Relaxed structures from a DFT study of Hg on Zn's site at the inversion domain boundary of the type IDB* on (10-10) in ZnO (P63mc)

They can include metastable forms and reference structures, such as a clean host or a free molecule. Learned potentials proposed many of the starting structures, and made any amorphous part.

A guest at one site (HgO144Zn143), relaxed in r2SCAN:
288
Lattice="9.7068 0 0 0 10.4233 0 0 0 33.7427" pbc="T T T"
O 3.26 3.214 0.849
O 9.683 3.214 0.849
Zn 3.268 10.392 0.805
Zn 9.675 10.392 0.805
O 6.472 3.201 0.861
Zn 3.256 5.185 0.852
Zn 6.472 5.179 0.866
Zn 9.687 5.185 0.852
O 0.001 8.414 0.857
O 3.235 8.414 0.857
O 6.472 8.421 0.865
Zn 6.472 10.398 0.857
O 1.618 0.688 1.559
Zn 1.618 7.733 1.75
O 4.852 0.59 1.8
O 8.091 0.59 1.8
Zn 1.618 2.643 1.772
Zn 4.856 2.572 1.801
Zn 8.087 2.572 1.801
O 1.618 5.756 1.781
O 4.86 5.82 1.802
O 8.084 5.82 1.802
Zn 4.853 7.796 1.799
Zn 8.09 7.796 1.8
O 1.618 3.195 3.671
O 4.872 3.215 3.659
O 8.071 3.215 3.659
Zn 1.618 5.201 3.676
Zn 4.872 5.185 3.668
Zn 8.072 5.185 3.668
O 1.618 8.136 3.669
O 4.851 8.413 3.673
O 8.093 8.413 3.673
Hg 1.618 10.377 3.662
Zn 4.884 10.392 3.673
Zn 8.059 10.392 3.673
O 6.471 0.6 4.629
Zn 3.256 2.642 4.623
Zn 6.472 2.568 4.609
Zn 9.687 2.642 4.623
O 3.253 5.754 4.627
O 6.472 5.821 4.619
O 9.69 5.754 4.627
Zn 3.275 7.727 4.63
Zn 9.669 7.727 4.63
Zn 6.472 7.793 4.609
O 3.42 0.689 4.739
O 9.523 0.689 4.739
O 3.238 3.22 6.511
O 6.472 3.211 6.48
O 9.705 3.22 6.511
Zn 3.239 5.193 6.522
Zn 6.472 5.192 6.496
Zn 9.704 5.193 6.522
O 3.242 8.423 6.476
O 6.472 8.431 6.476
O 9.702 8.423 6.476
Zn 6.472 10.415 6.504
Zn 3.262 10.404 6.557
Zn 9.681 10.404 6.557
O 1.618 0.573 7.427
Zn 1.618 2.605 7.402
Zn 4.86 2.606 7.406
Zn 8.083 2.606 7.406
O 1.618 5.812 7.414
O 4.861 5.806 7.416
O 8.082 5.806 7.416
Zn 1.618 7.837 7.391
Zn 4.862 7.832 7.401
Zn 8.082 7.832 7.401
O 4.878 0.582 7.461
O 8.066 0.582 7.462
Zn 1.618 0.634 9.397
Zn 4.862 0.642 9.418
Zn 8.081 0.642 9.418
O 1.618 2.659 9.372
O 4.856 2.67 9.377
O 8.087 2.67 9.377
Zn 4.855 5.846 9.383
Zn 8.088 5.846 9.383
Zn 1.618 5.855 9.382
O 1.618 7.884 9.36
O 4.855 7.876 9.367
O 8.088 7.876 9.367
O 0.001 0.036 10.306
O 3.236 0.036 10.306
O 6.471 0.031 10.328
Zn 0.002 3.27 10.279
Zn 3.234 3.27 10.279
Zn 6.471 3.273 10.287
O 0.002 5.251 10.292
O 3.234 5.251 10.292
O 6.471 5.252 10.299
Zn -0.001 8.48 10.276
Zn 3.237 8.48 10.276
Zn 6.471 8.477 10.282
Zn 0.001 0.676 12.173
Zn 3.235 0.676 12.173
Zn 6.471 0.677 12.189
O 0.001 2.65 12.157
O 3.235 2.65 12.157
O 6.471 2.651 12.164
Zn 0 5.886 12.162
Zn 3.236 5.886 12.162
Zn 6.471 5.887 12.168
O 0 7.86 12.154
O 3.236 7.86 12.154
O 6.471 7.86 12.16
O 1.618 0.041 13.095
O 4.85 0.041 13.099
O 8.093 0.041 13.099
Zn 1.618 3.277 13.086
Zn 4.851 3.277 13.088
Zn 8.091 3.277 13.088
O 1.618 5.254 13.087
O 4.852 5.254 13.089
O 8.091 5.254 13.089
Zn 1.618 8.487 13.084
Zn 4.852 8.487 13.086
Zn 8.091 8.487 13.086
Zn 1.618 0.67 14.961
Zn 4.852 0.671 14.965
Zn 8.091 0.671 14.965
O 1.618 2.648 14.955
O 4.853 2.648 14.956
O 8.09 2.648 14.957
Zn 1.618 5.882 14.955
Zn 4.853 5.882 14.957
Zn 8.09 5.882 14.957
O 1.618 7.859 14.952
O 4.853 7.859 14.954
O 8.09 7.859 14.954
O 0.001 0.04 15.89
O 3.234 0.04 15.89
O 6.471 0.04 15.889
Zn 0.001 3.276 15.886
Zn 3.235 3.276 15.886
Zn 6.471 3.276 15.886
O 0.001 5.253 15.886
O 3.235 5.253 15.886
O 6.471 5.253 15.885
Zn 0.001 8.486 15.884
Zn 3.235 8.486 15.884
Zn 6.471 8.486 15.884
Zn 0 0.668 17.756
Zn 3.235 0.668 17.756
Zn 6.471 0.668 17.756
O 0 2.646 17.752
O 3.235 2.646 17.752
O 6.471 2.646 17.752
Zn 0 5.88 17.753
Zn 3.235 5.88 17.753
Zn 6.471 5.88 17.753
O 0 7.857 17.751
O 3.235 7.857 17.751
O 6.471 7.857 17.751
O 1.618 0.039 18.685
O 4.853 0.039 18.684
O 8.089 0.039 18.684
Zn 1.618 3.274 18.682
Zn 4.853 3.274 18.681
Zn 8.089 3.274 18.681
O 1.618 5.251 18.683
O 4.853 5.251 18.683
O 8.089 5.251 18.683
Zn 1.618 8.485 18.681
Zn 4.853 8.485 18.68
Zn 8.089 8.485 18.68
O 1.618 2.644 20.548
O 4.853 2.644 20.548
O 8.089 2.644 20.548
O 1.618 7.855 20.548
O 4.853 7.855 20.548
O 8.089 7.855 20.547
Zn 1.618 0.666 20.552
Zn 4.853 0.666 20.552
Zn 8.089 0.666 20.552
Zn 1.618 5.877 20.552
Zn 4.853 5.877 20.551
Zn 8.089 5.877 20.551
O 0 0.038 21.478
O 3.235 0.038 21.478
O 6.471 0.038 21.478
Zn 0 3.276 21.472
Zn 3.235 3.276 21.472
Zn 6.471 3.276 21.472
O 0 5.25 21.479
O 3.236 5.25 21.479
O 6.471 5.25 21.479
Zn 0 8.487 21.471
Zn 3.235 8.487 21.471
Zn 6.471 8.487 21.471
O 0.001 2.637 23.34
O 3.235 2.637 23.34
O 6.471 2.637 23.341
O 0.001 7.847 23.339
O 3.235 7.847 23.339
O 6.471 7.847 23.339
Zn 0.001 0.657 23.354
Zn 3.235 0.657 23.354
Zn 6.471 0.657 23.355
Zn 0 5.868 23.356
Zn 3.235 5.868 23.356
Zn 6.471 5.868 23.356
Zn 4.853 3.236 24.249
Zn 8.089 3.236 24.249
Zn 1.618 8.447 24.249
Zn 4.853 8.446 24.247
Zn 8.089 8.446 24.247
O 1.618 0.051 24.262
O 4.853 0.051 24.259
O 8.09 0.051 24.259
Zn 1.618 3.236 24.251
O 1.618 5.264 24.266
O 4.853 5.265 24.264
O 8.089 5.265 24.264
Zn 1.618 0.011 26.229
Zn 4.851 0.011 26.225
Zn 8.092 0.011 26.225
O 1.618 3.195 26.218
O 4.852 3.195 26.216
O 8.091 3.195 26.216
Zn 1.618 5.223 26.233
Zn 4.852 5.223 26.232
Zn 8.091 5.223 26.232
O 1.618 8.406 26.217
O 4.852 8.406 26.215
O 8.09 8.406 26.215
O 0 0.611 27.136
O 3.236 0.611 27.136
O 6.471 0.612 27.126
Zn 0.001 2.591 27.126
Zn 3.235 2.591 27.126
Zn 6.471 2.591 27.121
O 0 5.822 27.143
O 3.236 5.822 27.143
O 6.471 5.822 27.139
Zn 0 7.802 27.125
Zn 3.236 7.802 27.125
Zn 6.471 7.8 27.12
O 0.001 3.21 29.003
O 3.235 3.21 29.003
O 6.471 3.21 28.997
Zn 0.001 5.183 29.012
Zn 3.235 5.183 29.012
Zn 6.471 5.183 29.008
O 0 8.42 29.003
O 3.236 8.42 29.003
O 6.471 8.418 28.997
Zn 0 10.395 29.004
Zn 3.236 10.395 29.004
Zn 6.471 10.392 28.989
O 1.618 0.605 29.923
O 4.86 0.605 29.915
O 8.083 0.605 29.915
Zn 1.618 2.583 29.934
Zn 4.855 2.583 29.928
Zn 8.088 2.583 29.928
O 1.618 5.815 29.938
O 4.855 5.814 29.934
O 8.088 5.814 29.934
Zn 1.618 7.793 29.931
Zn 4.856 7.791 29.928
Zn 8.087 7.791 29.928
O 1.618 3.208 31.804
O 4.858 3.209 31.796
O 8.085 3.209 31.796
Zn 1.618 5.185 31.807
Zn 4.857 5.185 31.801
Zn 8.086 5.185 31.801
O 1.618 8.422 31.801
O 4.861 8.416 31.798
O 8.083 8.416 31.798
Zn 1.618 10.402 31.792
Zn 4.871 10.393 31.776
Zn 8.072 10.393 31.776
O 3.255 0.602 32.686
O 6.472 0.602 32.734
O 9.688 0.602 32.686
Zn 3.241 2.577 32.728
Zn 6.472 2.582 32.734
Zn 9.703 2.577 32.728
O 3.239 5.818 32.731
O 6.472 5.81 32.742
O 9.704 5.818 32.731
Zn 3.239 7.794 32.724
Zn 6.472 7.787 32.741
Zn 9.704 7.794 32.724

A guest at one site (HgO144Zn143), relaxed in r2SCAN:
288
Lattice="9.7068 0 0 0 10.4233 0 0 0 33.7427" pbc="T T T"
O 3.418 3.3 0.748
O 9.522 3.3 0.747
Zn 3.273 10.344 0.847
Zn 9.668 10.344 0.847
O 6.47 3.211 0.856
Zn 6.47 5.183 0.87
Zn 3.254 5.255 0.856
Zn 9.686 5.255 0.856
O 3.252 8.368 0.857
O 6.47 8.434 0.865
O 9.689 8.368 0.857
Zn 6.47 10.41 0.866
O 1.617 0.323 1.815
O 4.85 0.601 1.811
O 8.091 0.601 1.811
Hg 1.616 2.562 1.828
Zn 4.883 2.579 1.813
Zn 8.057 2.579 1.813
O 1.617 5.806 1.814
O 4.87 5.826 1.824
O 8.07 5.826 1.824
Zn 1.617 7.811 1.81
Zn 4.87 7.796 1.817
Zn 8.07 7.796 1.817
O 4.851 3.202 3.685
O 8.09 3.202 3.685
Zn 4.855 5.185 3.684
Zn 8.086 5.185 3.684
Zn 1.617 5.256 3.713
O 1.617 8.369 3.704
O 4.858 8.432 3.682
O 8.082 8.432 3.682
Zn 1.617 10.346 3.737
Zn 4.852 10.408 3.686
Zn 8.089 10.409 3.686
O 1.617 3.3 3.929
O 0 0.602 4.628
O 3.234 0.602 4.628
O 6.47 0.608 4.62
Zn 6.47 2.582 4.621
O 3.259 5.826 4.634
O 6.47 5.812 4.621
O 9.682 5.826 4.634
Zn 3.255 7.793 4.626
Zn 6.47 7.787 4.612
Zn 9.685 7.793 4.626
Zn 3.267 2.577 4.675
Zn 9.674 2.577 4.675
O 3.254 3.22 6.538
O 6.471 3.22 6.488
O 9.687 3.22 6.538
Zn 3.24 5.197 6.507
Zn 6.471 5.203 6.5
Zn 9.701 5.197 6.507
O 3.238 8.436 6.492
O 6.471 8.429 6.481
O 9.703 8.436 6.492
Zn 3.239 10.414 6.515
Zn 6.471 10.408 6.497
Zn 9.702 10.414 6.515
O 1.617 0.596 7.414
O 4.859 0.588 7.42
O 8.082 0.588 7.42
Zn 1.617 2.628 7.411
Zn 4.871 2.619 7.428
Zn 8.07 2.619 7.428
O 1.617 5.803 7.408
O 4.857 5.806 7.417
O 8.084 5.806 7.417
Zn 1.617 7.83 7.395
Zn 4.856 7.832 7.402
Zn 8.085 7.832 7.402
Zn 1.618 0.63 9.384
Zn 4.855 0.621 9.389
Zn 8.087 0.621 9.389
O 4.859 2.65 9.39
O 8.083 2.65 9.39
O 1.618 2.656 9.38
Zn 1.618 5.84 9.377
Zn 4.855 5.842 9.383
Zn 8.088 5.842 9.383
O 1.618 7.868 9.364
O 4.854 7.871 9.369
O 8.088 7.871 9.369
O 0.002 0.027 10.294
O 3.234 0.027 10.294
O 6.471 0.025 10.301
Zn -0.001 3.261 10.283
Zn 3.236 3.261 10.283
Zn 6.471 3.263 10.297
O 0 5.241 10.29
O 3.235 5.241 10.29
O 6.471 5.242 10.296
Zn 0.002 8.471 10.276
Zn 3.234 8.471 10.276
Zn 6.471 8.469 10.282
Zn 0.001 0.667 12.163
Zn 3.235 0.667 12.163
Zn 6.471 0.667 12.168
O 0 2.641 12.159
O 3.236 2.641 12.159
O 6.472 2.64 12.169
Zn 0.001 5.879 12.16
Zn 3.235 5.879 12.16
Zn 6.471 5.879 12.166
O 0.001 7.853 12.153
O 3.236 7.853 12.153
O 6.472 7.852 12.158
O 1.618 0.035 13.086
O 4.852 0.034 13.088
O 8.091 0.034 13.088
Zn 1.618 3.269 13.085
Zn 4.851 3.269 13.089
Zn 8.092 3.269 13.089
O 1.618 5.247 13.085
O 4.852 5.247 13.086
O 8.091 5.247 13.086
Zn 1.618 8.48 13.082
Zn 4.852 8.48 13.083
Zn 8.091 8.48 13.083
Zn 1.618 0.664 14.954
Zn 4.853 0.664 14.955
Zn 8.09 0.664 14.955
O 1.618 2.641 14.953
O 4.853 2.641 14.956
O 8.09 2.641 14.956
Zn 1.618 5.876 14.952
Zn 4.853 5.877 14.954
Zn 8.09 5.877 14.954
O 1.618 7.853 14.95
O 4.853 7.853 14.952
O 8.09 7.853 14.952
O 0.001 0.035 15.884
O 3.235 0.035 15.884
O 6.472 0.035 15.883
Zn 0.001 3.27 15.883
Zn 3.235 3.27 15.883
Zn 6.472 3.27 15.883
O 0.001 5.248 15.883
O 3.235 5.248 15.883
O 6.472 5.248 15.882
Zn 0.001 8.482 15.881
Zn 3.236 8.482 15.881
Zn 6.472 8.482 15.881
O 0.001 2.642 17.749
O 3.236 2.642 17.749
O 6.472 2.642 17.749
Zn 0.001 5.877 17.749
Zn 3.236 5.877 17.749
Zn 6.472 5.877 17.749
O 0.001 7.854 17.748
O 3.236 7.854 17.748
O 6.472 7.854 17.748
Zn 0.001 0.664 17.75
Zn 3.236 0.664 17.75
Zn 6.472 0.664 17.75
O 1.618 0.036 18.68
O 4.854 0.036 18.68
O 8.089 0.037 18.68
Zn 1.618 3.272 18.677
Zn 4.854 3.272 18.677
Zn 8.09 3.272 18.677
O 1.618 5.249 18.679
O 4.854 5.248 18.679
O 8.09 5.248 18.679
Zn 1.618 8.483 18.677
Zn 4.854 8.483 18.677
Zn 8.089 8.483 18.677
Zn 1.618 0.664 20.548
Zn 4.854 0.664 20.548
Zn 8.089 0.664 20.548
O 1.618 2.642 20.543
O 4.854 2.642 20.544
O 8.09 2.642 20.544
Zn 1.618 5.877 20.547
Zn 4.854 5.877 20.547
Zn 8.09 5.877 20.547
O 1.618 7.854 20.544
O 4.854 7.854 20.545
O 8.089 7.854 20.545
O 0.001 0.037 21.476
O 3.236 0.037 21.476
O 6.472 0.038 21.476
Zn 0.001 3.276 21.465
Zn 3.236 3.276 21.465
Zn 6.472 3.276 21.465
O 0.001 5.249 21.475
O 3.236 5.249 21.475
O 6.472 5.249 21.474
Zn 0.001 8.487 21.468
Zn 3.236 8.487 21.468
Zn 6.472 8.487 21.468
O 0.002 2.636 23.333
O 3.234 2.636 23.333
O 6.471 2.636 23.334
O 0.001 7.849 23.337
O 3.235 7.849 23.337
O 6.471 7.85 23.337
Zn 0.001 0.657 23.353
Zn 3.235 0.657 23.353
Zn 6.472 0.657 23.354
Zn 0.001 5.87 23.351
Zn 3.235 5.87 23.351
Zn 6.472 5.87 23.351
Zn 1.618 3.238 24.242
Zn 4.852 3.239 24.238
Zn 8.091 3.239 24.238
Zn 1.618 8.448 24.248
Zn 4.853 8.448 24.246
Zn 8.09 8.448 24.246
O 1.618 0.053 24.263
O 4.853 0.053 24.261
O 8.09 0.053 24.261
O 1.618 5.266 24.26
O 4.853 5.266 24.258
O 8.09 5.266 24.258
Zn 1.618 0.011 26.23
Zn 4.851 0.01 26.228
Zn 8.091 0.01 26.228
O 1.617 3.195 26.208
O 4.849 3.194 26.204
O 8.093 3.194 26.204
Zn 1.618 5.224 26.228
Zn 4.852 5.223 26.225
Zn 8.09 5.223 26.225
O 1.617 8.406 26.216
O 4.851 8.406 26.214
O 8.09 8.406 26.214
O 0 0.611 27.141
O 3.235 0.611 27.141
O 6.471 0.61 27.134
Zn 0.001 2.591 27.115
Zn 3.234 2.591 27.115
Zn 6.471 2.589 27.099
O -0.001 5.823 27.138
O 3.236 5.823 27.138
O 6.471 5.824 27.131
Zn 0 7.802 27.125
Zn 3.235 7.802 27.125
Zn 6.471 7.802 27.119
O 0.001 3.212 28.991
O 3.233 3.212 28.991
O 6.47 3.215 28.969
Zn 3.237 5.187 29.009
Zn 6.471 5.188 29.002
Zn 9.704 5.187 29.009
O 0 8.421 29.002
O 3.235 8.421 29.002
O 6.47 8.422 28.996
Zn 0.001 10.395 29.01
Zn 3.233 10.395 29.01
Zn 6.471 10.394 29.002
O 1.617 0.607 29.938
O 4.854 0.604 29.93
O 8.087 0.604 29.93
Zn 1.617 2.585 29.918
Zn 4.861 2.583 29.899
Zn 8.079 2.583 29.899
O 1.617 5.815 29.932
O 4.856 5.821 29.93
O 8.086 5.821 29.93
Zn 1.617 7.793 29.932
Zn 4.855 7.797 29.93
Zn 8.086 7.797 29.93
O 1.617 3.201 31.793
O 4.876 3.214 31.756
O 8.065 3.214 31.756
Zn 1.617 5.181 31.801
Zn 4.858 5.187 31.799
Zn 8.083 5.187 31.799
O 1.617 8.433 31.798
O 4.86 8.429 31.798
O 8.081 8.43 31.798
Zn 1.617 10.409 31.809
Zn 4.861 10.406 31.798
Zn 8.08 10.406 31.798
O 3.24 0.602 32.743
O 6.47 0.613 32.743
O 9.7 0.602 32.743
Zn 3.262 2.582 32.683
Zn 6.47 2.596 32.731
Zn 9.679 2.582 32.682
O 3.235 5.826 32.714
O 6.47 5.819 32.744
O 9.705 5.826 32.714
Zn 3.237 7.797 32.716
Zn 6.47 7.796 32.742
Zn 9.703 7.797 32.716

A guest at one site (HgO144Zn143), relaxed in r2SCAN:
288
Lattice="9.7068 0 0 0 10.4233 0 0 0 33.7427" pbc="T T T"
O 0 3.197 0.869
O 3.254 3.217 0.858
O 6.454 3.217 0.858
Zn 0 5.202 0.873
Zn 3.254 5.187 0.865
Zn 6.454 5.187 0.865
O 0 8.138 0.868
O 3.233 8.415 0.872
O 6.475 8.415 0.872
Hg 0.001 10.378 0.854
Zn 3.267 10.393 0.869
Zn 6.441 10.394 0.869
O 4.854 0.602 1.828
Zn 1.638 2.645 1.827
Zn 4.854 2.573 1.812
Zn 8.07 2.645 1.827
O 1.635 5.758 1.826
O 4.854 5.825 1.818
O 8.072 5.758 1.826
Zn 1.657 7.734 1.835
Zn 8.051 7.734 1.835
Zn 4.854 7.8 1.815
O 1.802 0.69 1.936
O 7.906 0.69 1.936
O 1.619 3.217 3.712
O 4.854 3.21 3.681
O 8.089 3.217 3.712
Zn 1.621 5.188 3.712
Zn 4.854 5.188 3.685
Zn 8.087 5.188 3.712
O 1.624 8.417 3.682
O 4.854 8.427 3.682
O 8.084 8.417 3.682
Zn 1.645 10.397 3.745
Zn 4.854 10.41 3.696
Zn 8.062 10.397 3.745
O 0 0.592 4.632
Zn 0 2.569 4.619
Zn 3.242 2.575 4.621
Zn 6.466 2.575 4.621
O 0 5.824 4.627
O 3.243 5.82 4.627
O 6.464 5.82 4.627
Zn 0 7.796 4.61
Zn 3.244 7.793 4.62
Zn 6.464 7.793 4.62
O 3.259 0.604 4.669
O 6.448 0.604 4.669
O 0.001 3.213 6.49
O 3.24 3.217 6.492
O 6.468 3.217 6.492
Zn 0.001 5.193 6.502
Zn 3.239 5.196 6.504
Zn 6.469 5.196 6.504
O 0.001 8.428 6.482
O 3.237 8.424 6.49
O 6.471 8.424 6.49
Zn 0.001 10.408 6.516
Zn 3.244 10.405 6.535
Zn 6.464 10.405 6.535
O 1.617 0.588 7.423
O 4.854 0.588 7.445
O 8.091 0.588 7.423
Zn 1.62 2.618 7.399
Zn 4.854 2.616 7.408
Zn 8.088 2.618 7.399
O 1.618 5.798 7.411
O 4.854 5.799 7.418
O 8.09 5.798 7.411
Zn 1.616 7.825 7.395
Zn 4.854 7.824 7.403
Zn 8.092 7.825 7.395
Zn 1.617 0.635 9.39
Zn 4.854 0.638 9.407
Zn 8.09 0.635 9.39
O 1.619 2.662 9.368
O 4.854 2.665 9.376
O 8.089 2.662 9.368
Zn 1.618 5.843 9.379
Zn 4.854 5.841 9.385
Zn 8.09 5.843 9.379
O 1.618 7.872 9.363
O 4.854 7.871 9.369
O 8.09 7.872 9.363
O 0 0.031 10.297
O 3.232 0.031 10.301
O 6.476 0.031 10.301
Zn 0 3.265 10.276
Zn 3.234 3.267 10.28
Zn 6.474 3.267 10.28
O 0 5.245 10.29
O 3.234 5.246 10.293
O 6.474 5.246 10.293
Zn 0 8.475 10.273
Zn 3.235 8.475 10.275
Zn 6.473 8.475 10.275
Zn 0 0.671 12.164
Zn 3.234 0.672 12.168
Zn 6.473 0.672 12.168
O 0 2.646 12.153
O 3.235 2.645 12.156
O 6.472 2.645 12.156
Zn 0 5.883 12.159
Zn 3.235 5.884 12.162
Zn 6.472 5.884 12.162
O 0 7.857 12.151
O 3.235 7.857 12.153
O 6.472 7.857 12.153
O 1.617 0.038 13.089
O 4.854 0.038 13.087
O 8.091 0.038 13.089
Zn 1.617 3.273 13.083
Zn 4.854 3.273 13.082
Zn 8.09 3.273 13.083
O 1.617 5.25 13.085
O 4.854 5.251 13.084
O 8.09 5.25 13.085
Zn 1.617 8.484 13.081
Zn 4.854 8.484 13.08
Zn 8.09 8.484 13.081
O 1.618 7.856 14.949
O 4.854 7.856 14.949
O 8.089 7.856 14.949
Zn 1.618 0.668 14.955
Zn 4.854 0.668 14.954
Zn 8.09 0.668 14.954
O 1.618 2.645 14.951
O 4.854 2.645 14.951
O 8.089 2.645 14.951
Zn 1.618 5.879 14.952
Zn 4.854 5.879 14.952
Zn 8.089 5.879 14.952
O 0 0.038 15.882
O 3.236 0.038 15.882
O 6.472 0.038 15.882
Zn 0 3.273 15.88
Zn 3.236 3.273 15.88
Zn 6.471 3.273 15.88
O 0 5.25 15.881
O 3.236 5.25 15.881
O 6.471 5.25 15.881
Zn 0 8.484 15.879
Zn 3.236 8.484 15.879
Zn 6.471 8.484 15.879
Zn 0 0.667 17.748
Zn 3.236 0.667 17.748
Zn 6.471 0.666 17.748
O 0 2.644 17.747
O 3.236 2.644 17.747
O 6.471 2.644 17.747
Zn 0 5.878 17.748
Zn 3.236 5.878 17.748
Zn 6.471 5.878 17.748
O 0 7.855 17.746
O 3.236 7.855 17.746
O 6.471 7.855 17.746
O 1.618 0.038 18.677
O 4.854 0.038 18.676
O 8.089 0.038 18.677
Zn 1.618 3.273 18.676
Zn 4.854 3.273 18.676
Zn 8.089 3.273 18.676
O 1.618 5.25 18.678
O 4.854 5.25 18.678
O 8.089 5.25 18.678
Zn 1.618 8.484 18.675
Zn 4.854 8.484 18.675
Zn 8.089 8.484 18.675
Zn 1.617 0.665 20.544
Zn 4.854 0.665 20.544
Zn 8.09 0.665 20.544
O 1.617 2.643 20.543
O 4.854 2.643 20.543
O 8.09 2.643 20.543
Zn 1.617 5.877 20.546
Zn 4.854 5.877 20.546
Zn 8.09 5.877 20.546
O 1.617 7.854 20.542
O 4.854 7.854 20.542
O 8.09 7.854 20.542
O 0 0.037 21.472
O 3.235 0.037 21.469
O 6.472 0.037 21.469
Zn 0 3.276 21.467
Zn 3.235 3.275 21.465
Zn 6.472 3.275 21.465
O 0 5.249 21.475
O 3.235 5.249 21.473
O 6.472 5.249 21.473
Zn 0 8.487 21.466
Zn 3.235 8.487 21.464
Zn 6.472 8.487 21.464
Zn 0 0.657 23.349
Zn 3.233 0.657 23.345
Zn 6.474 0.657 23.345
O 0 2.637 23.336
O 3.234 2.637 23.335
O 6.473 2.637 23.335
O 0 7.847 23.335
O 3.233 7.846 23.332
O 6.474 7.846 23.332
Zn 0 5.868 23.352
Zn 3.234 5.867 23.35
Zn 6.473 5.867 23.35
O 4.854 0.048 24.242
Zn 1.617 3.236 24.247
Zn 4.854 3.237 24.242
Zn 8.089 3.236 24.247
Zn 1.618 8.447 24.244
Zn 4.854 8.443 24.237
Zn 8.089 8.447 24.244
O 1.618 0.051 24.254
O 8.089 0.051 24.254
O 1.617 5.265 24.262
O 4.854 5.266 24.257
O 8.089 5.265 24.262
Zn 1.618 0.014 26.221
Zn 4.854 0.013 26.205
Zn 8.089 0.014 26.221
O 1.617 3.197 26.214
O 4.854 3.197 26.208
O 8.09 3.197 26.214
Zn 1.617 5.225 26.229
Zn 4.854 5.224 26.224
Zn 8.09 5.225 26.229
O 1.618 8.408 26.213
O 4.854 8.406 26.205
O 8.089 8.408 26.213
O 0 0.614 27.125
O 3.242 0.614 27.117
O 6.465 0.614 27.117
Zn 0 2.594 27.125
Zn 3.237 2.594 27.119
Zn 6.47 2.594 27.119
O 0 5.825 27.141
O 3.237 5.823 27.137
O 6.47 5.823 27.137
Zn 0 7.804 27.121
Zn 3.238 7.802 27.117
Zn 6.469 7.802 27.117
O 0 3.211 29.003
O 3.24 3.212 28.995
O 6.467 3.212 28.995
Zn 0 5.184 29.011
Zn 3.239 5.185 29.005
Zn 6.468 5.185 29.005
O 0 8.425 29
O 3.243 8.418 28.996
O 6.464 8.418 28.996
Zn 0 10.401 28.996
Zn 3.254 10.392 28.979
Zn 6.454 10.392 28.979
O 1.637 0.605 29.883
O 4.854 0.605 29.932
O 8.07 0.605 29.883
Zn 1.623 2.58 29.925
Zn 4.854 2.586 29.931
Zn 8.085 2.58 29.925
O 1.621 5.821 29.929
O 4.854 5.813 29.94
O 8.086 5.821 29.929
Zn 1.622 7.797 29.92
Zn 4.854 7.79 29.937
Zn 8.086 7.797 29.92
Zn 1.651 10.394 31.745
Zn 8.057 10.394 31.745
O 1.642 3.217 31.789
O 4.854 3.203 31.802
O 8.065 3.217 31.789
Zn 1.639 5.187 31.794
Zn 4.854 5.181 31.808
Zn 8.069 5.187 31.794
O 1.617 8.416 31.798
O 4.854 8.423 31.806
O 8.09 8.416 31.798
Zn 4.854 10.4 31.798
O 0 0.691 32.497
O 3.234 0.592 32.741
O 6.473 0.592 32.741
Zn 0 2.647 32.714
Zn 3.238 2.575 32.742
Zn 6.469 2.575 32.742
O 0 5.758 32.721
O 3.242 5.822 32.743
O 6.466 5.822 32.743
Zn 0 7.735 32.691
Zn 3.235 7.799 32.742
Zn 6.472 7.799 32.742
